Relaxed structures: P63/mmc Zr(10-10) on Pmn21 Cu3AsS4(110)

7 cells of Zr(10-10) on 2 of Cu3AsS4(110), with [1-21-3] along [001]; the film is strained by +1.5% and +0.5% in the plane and −0.6% along its normal. The learned potential PET-MAD placed the film on the substrate, for up to three pairs of terminations. DFT then relaxed up to 6 Å on each side of the interface, with the rest of the substrate held and the rest of the film rigid, and the same atoms of each slab alone.

The interface (As20Cu60S80Zr70), relaxed in r2SCAN+rVV10:
230
Lattice="6.1074 0 0 0 19.4467 0 0 0 50.4" pbc="T T F"
S 3.785 2.035 7.02
S 3.785 11.758 7.02
S 0.773 4.373 7.493
S 0.773 14.097 7.493
Cu 5.856 2.414 7.681
Cu 5.856 12.138 7.681
Cu 2.853 3.802 7.981
Cu 2.853 13.525 7.981
S 3.757 8.398 8.154
S 3.757 18.122 8.154
S 0.78 0.653 8.523
S 0.78 10.377 8.523
As 3.045 0.705 8.622
As 3.045 10.428 8.622
Cu 5.821 8.487 8.863
Cu 5.821 18.211 8.863
As 0.02 4.949 9.484
S 3.888 5.043 9.461
As 0.02 14.672 9.484
S 3.888 14.767 9.461
S 0.856 6.981 9.941
Cu 3.115 7.124 9.895
S 0.856 16.704 9.941
Cu 3.115 16.847 9.895
Cu 6.067 1.437 10.522
Cu 6.067 11.16 10.522
S 3.796 1.427 10.637
S 3.796 11.15 10.637
S 0.765 3.526 11.036
Cu 3.044 3.56 10.999
S 0.765 13.249 11.036
Cu 3.044 13.284 10.999
S 3.849 7.721 11.932
Cu 6.103 7.721 11.922
S 3.849 17.444 11.932
Cu 6.103 17.444 11.922
S 0.753 0.115 12.242
S 0.753 9.838 12.242
Cu 3.01 0.062 12.275
Cu 3.01 9.786 12.275
Cu 6.064 4.267 13.03
Cu 6.064 13.99 13.03
S 3.807 4.242 13.087
S 3.807 13.965 13.087
S 0.817 6.306 13.501
As 3.055 6.324 13.48
S 0.817 16.029 13.501
As 3.055 16.047 13.48
As 0.002 0.792 14.25
S 3.871 0.81 14.229
As 0.002 10.516 14.25
S 3.871 10.533 14.229
S 0.753 2.874 14.643
S 0.753 12.598 14.643
Cu 3.01 2.849 14.7
Cu 3.01 12.572 14.7
S 3.807 7.001 15.488
Cu 6.064 7.054 15.455
S 3.807 16.724 15.488
Cu 6.064 16.777 15.455
S 0.779 9.144 15.826
Cu 3.048 9.139 15.831
S 0.779 18.867 15.826
Cu 3.048 18.863 15.831
S 3.833 3.506 16.719
Cu 6.101 3.51 16.714
S 3.833 13.229 16.719
Cu 6.101 13.233 16.714
S 0.753 5.648 17.057
Cu 3.01 5.596 17.09
Cu 3.01 15.319 17.09
S 0.753 15.372 17.057
Cu 6.064 0.077 17.845
Cu 6.064 9.8 17.845
S 3.807 0.052 17.902
S 3.807 9.775 17.902
S 0.817 2.116 18.316
As 3.055 2.134 18.295
S 0.817 11.839 18.316
As 3.055 11.857 18.295
S 3.871 6.344 19.044
S 3.871 16.067 19.044
As 0.002 6.326 19.065
As 0.002 16.049 19.065
S 0.753 8.408 19.458
Cu 3.01 8.383 19.515
S 0.753 18.131 19.458
Cu 3.01 18.106 19.515
S 3.807 2.811 20.303
Cu 6.064 2.864 20.27
S 3.807 12.534 20.303
Cu 6.064 12.587 20.27
Cu 3.048 4.95 20.646
S 0.779 4.954 20.641
S 0.779 14.677 20.641
Cu 3.048 14.673 20.646
S 3.833 9.039 21.534
Cu 6.101 9.043 21.529
S 3.833 18.762 21.534
Cu 6.101 18.767 21.529
Cu 3.01 1.406 21.905
S 0.753 1.459 21.872
Cu 3.01 11.129 21.905
S 0.753 11.182 21.872
S 3.807 5.585 22.717
Cu 6.064 5.611 22.66
S 3.807 15.309 22.717
Cu 6.064 15.334 22.66
S 0.817 7.65 23.131
As 3.055 7.667 23.11
S 0.817 17.373 23.131
As 3.055 17.391 23.11
As 0.002 2.136 23.88
S 3.871 2.154 23.86
As 0.002 11.859 23.88
S 3.871 11.877 23.86
S 0.753 4.218 24.273
Cu 3.01 4.193 24.33
S 0.753 13.941 24.273
Cu 3.01 13.916 24.33
Cu 0.002 18.159 25.06
S 3.858 18.157 25.084
S 3.821 8.312 25.18
Cu 0.002 8.184 25.337
Cu 3.017 0.795 25.449
S 0.752 0.843 25.531
Cu 3.081 10.475 25.531
S 0.803 10.382 25.558
Cu 5.999 5.079 26.08
S 3.915 14.81 26.112
S 3.796 4.91 26.277
Cu 0.047 14.78 26.331
Cu 2.731 6.881 26.58
Cu 3.094 16.832 26.773
S 0.85 16.93 26.772
S 0.571 6.844 27.129
Cu 5.866 1.248 27.514
S 3.639 1.488 27.517
Cu 0.2 11.312 27.532
S 4.007 11.387 27.461
As 2.734 3.61 27.749
S 1.044 13.44 27.832
As 3.35 13.565 27.848
Cu 2.456 10.073 28.319
As 0.412 18.511 28.336
Cu 2.634 19.271 28.661
S 3.978 17.259 28.822
S 2.962 8 29.123
Cu 5.763 6.139 29.179
S 0.533 2.474 29.283
Cu 4 15.155 29.506
As 5.137 8.544 29.573
Cu 0.327 14.569 29.562
Cu 3.723 4.601 29.657
S 0.86 10.734 29.829
S 1.717 5.48 30.67
S 3.613 2.561 30.81
S 1.085 16.415 30.812
S 5.423 19.224 30.871
S 3.174 13.534 30.991
Zr 1.474 1.196 31.203
Zr 5.832 3.951 31.177
Zr 2.694 9.61 31.202
Zr 3.282 17.801 31.153
Zr 3.977 6.729 31.304
Zr 0.847 12.517 31.563
Zr 5.173 15.076 31.892
Zr 5.711 9.595 32.069
Zr 2.769 4.084 32.611
Zr 0.959 6.974 32.594
Zr 4.538 1.219 32.718
Zr 2.13 15.086 32.735
Zr 0.313 17.905 32.716
Zr 4.005 12.023 32.777
Zr 3.406 8.282 34.056
Zr 0.689 2.617 34.19
Zr 5.084 5.389 34.234
Zr 1.504 10.909 34.292
Zr 2.436 19.309 34.32
Zr 5.991 13.685 34.445
Zr 4.18 16.625 34.371
Zr 3.756 2.689 35.341
Zr 2.035 5.514 35.256
Zr 0.292 8.136 35.32
Zr 2.937 13.664 35.304
Zr 4.59 10.923 35.41
Zr 1.129 16.487 35.355
Zr 5.512 19.35 35.381
Zr 1.575 1.246 37.166
Zr 5.937 4.024 37.166
Zr 4.192 6.802 37.166
Zr 2.447 9.58 37.166
Zr 0.702 12.358 37.166
Zr 5.065 15.136 37.166
Zr 3.32 17.915 37.166
Zr 4.628 1.244 38.067
Zr 2.883 4.022 38.067
Zr 1.138 6.8 38.067
Zr 5.501 9.578 38.067
Zr 3.756 12.356 38.067
Zr 2.011 15.134 38.067
Zr 0.266 17.912 38.067
Zr 0.706 2.631 39.966
Zr 5.068 5.409 39.966
Zr 3.323 8.187 39.966
Zr 1.578 10.965 39.966
Zr 5.94 13.743 39.966
Zr 4.196 16.521 39.966
Zr 2.45 19.299 39.966
Zr 3.755 2.628 40.779
Zr 2.01 5.406 40.779
Zr 0.265 8.184 40.779
Zr 4.627 10.962 40.779
Zr 2.882 13.741 40.779
Zr 1.137 16.519 40.779
Zr 5.5 19.297 40.779
Zr 1.567 1.241 42.631
Zr 5.929 4.019 42.631
Zr 4.184 6.798 42.631
Zr 2.439 9.576 42.631
Zr 0.694 12.354 42.631
Zr 5.057 15.132 42.631
Zr 3.312 17.91 42.631
Zr 4.609 1.234 43.388
Zr 2.865 4.013 43.388
Zr 1.12 6.791 43.388
Zr 5.482 9.569 43.388
Zr 3.737 12.347 43.388
Zr 1.992 15.125 43.388
Zr 0.247 17.903 43.388

The strained slab of P63/mmc Zr(10-10) alone (Zr70), relaxed in r2SCAN+rVV10:
70
Lattice="6.1074 0 0 0 19.4467 0 0 0 25.6" pbc="T T F"
Zr 1.628 1.09 6.934
Zr 5.849 4.108 6.93
Zr 4.202 6.695 6.945
Zr 2.4 9.587 6.928
Zr 0.678 12.336 6.948
Zr 5.107 15.012 6.928
Zr 3.259 17.979 6.938
Zr 4.647 1.227 7.764
Zr 2.861 3.984 7.766
Zr 1.14 6.782 7.768
Zr 5.494 9.55 7.779
Zr 3.754 12.322 7.769
Zr 2.029 15.108 7.774
Zr 0.255 17.867 7.766
Zr 0.707 2.615 9.598
Zr 5.065 5.397 9.623
Zr 3.326 8.172 9.599
Zr 1.577 10.952 9.611
Zr 5.948 13.726 9.615
Zr 4.198 16.505 9.598
Zr 2.455 19.285 9.626
Zr 3.769 2.616 10.477
Zr 2.022 5.392 10.477
Zr 0.281 8.175 10.485
Zr 4.64 10.947 10.484
Zr 2.9 13.733 10.482
Zr 1.152 16.504 10.481
Zr 5.514 19.285 10.475
Zr 1.584 1.239 12.366
Zr 5.946 4.017 12.366
Zr 4.202 6.795 12.366
Zr 2.457 9.573 12.366
Zr 0.712 12.351 12.366
Zr 5.074 15.13 12.366
Zr 3.329 17.908 12.366
Zr 4.638 1.237 13.266
Zr 2.893 4.015 13.266
Zr 1.148 6.793 13.266
Zr 5.51 9.571 13.266
Zr 3.765 12.349 13.266
Zr 2.02 15.127 13.266
Zr 0.275 17.905 13.266
Zr 0.715 2.624 15.166
Zr 5.077 5.402 15.166
Zr 3.332 8.18 15.166
Zr 1.587 10.958 15.166
Zr 5.95 13.736 15.166
Zr 4.205 16.514 15.166
Zr 2.46 19.292 15.166
Zr 3.764 2.621 15.979
Zr 2.019 5.399 15.979
Zr 0.274 8.177 15.979
Zr 4.637 10.956 15.979
Zr 2.892 13.734 15.979
Zr 1.147 16.512 15.979
Zr 5.509 19.29 15.979
Zr 1.576 1.234 17.831
Zr 5.938 4.013 17.831
Zr 4.193 6.791 17.831
Zr 2.448 9.569 17.831
Zr 0.703 12.347 17.831
Zr 5.066 15.125 17.831
Zr 3.321 17.903 17.831
Zr 4.619 1.228 18.588
Zr 2.874 4.006 18.588
Zr 1.129 6.784 18.588
Zr 5.491 9.562 18.588
Zr 3.746 12.34 18.588
Zr 2.001 15.118 18.588
Zr 0.256 17.896 18.588
